Relaxed crystal structures

Fe4CoGa (P4/mmm), relaxed in r2SCAN:
{"group": "P4/mmm", "cell": {"a": 2.957, "c": 8.177}, "sites": [["Fe", "2g", 0, 0, 0.3301], ["Fe", "2h", 0.5, 0.5, 0.1653], ["Co", "1a", 0, 0, 0], ["Ga", "1d", 0.5, 0.5, 0.5]]}

Ta4FeGa (P4/mmm), relaxed in r2SCAN:
{"group": "P4/mmm", "cell": {"a": 3.305, "c": 9.027}, "sites": [["Ta", "2g", 0, 0, 0.3394], ["Ta", "2h", 0.5, 0.5, 0.1624], ["Fe", "1a", 0, 0, 0], ["Ga", "1d", 0.5, 0.5, 0.5]]}

Mn4FeGa (Amm2), relaxed in r2SCAN:
{"group": "Amm2", "cell": {"a": 3.468, "b": 3.905, "c": 11.897}, "sites": [["Ga", "2a", 0, 0, 0], ["Fe", "2a", 0, 0, 0.3318], ["Mn", "2a", 0, 0, 0.6699], ["Mn", "2b", 0.5, 0, 0.1693], ["Mn", "2b", 0.5, 0, 0.4942], ["Mn", "2b", 0.5, 0, 0.8324]]}

V4FeGa (C2/m), relaxed in r2SCAN:
{"group": "C2/m", "cell": {"a": 9.364, "b": 2.979, "c": 6.076, "beta": 108.89}, "sites": [["V", "4i", 0.3345, 0, 0.1564], ["V", "4i", 0.328, 0, 0.6749], ["Fe", "2a", 0, 0, 0], ["Ga", "2c", 0, 0, 0.5]]}

GdCu4Ga (Cmmm), relaxed in r2SCAN:
{"group": "Cmmm", "cell": {"a": 5.071, "b": 8.714, "c": 4.113}, "sites": [["Gd", "2a", 0, 0, 0], ["Cu", "4f", 0.25, 0.25, 0.5], ["Cu", "4i", 0, 0.331, 0], ["Ga", "2c", 0.5, 0, 0.5]]}

TbCu4Ga (Cmmm), relaxed in r2SCAN:
{"group": "Cmmm", "cell": {"a": 5.036, "b": 8.673, "c": 4.116}, "sites": [["Tb", "2a", 0, 0, 0], ["Cu", "4f", 0.25, 0.25, 0.5], ["Cu", "4i", 0, 0.3308, 0], ["Ga", "2c", 0.5, 0, 0.5]]}
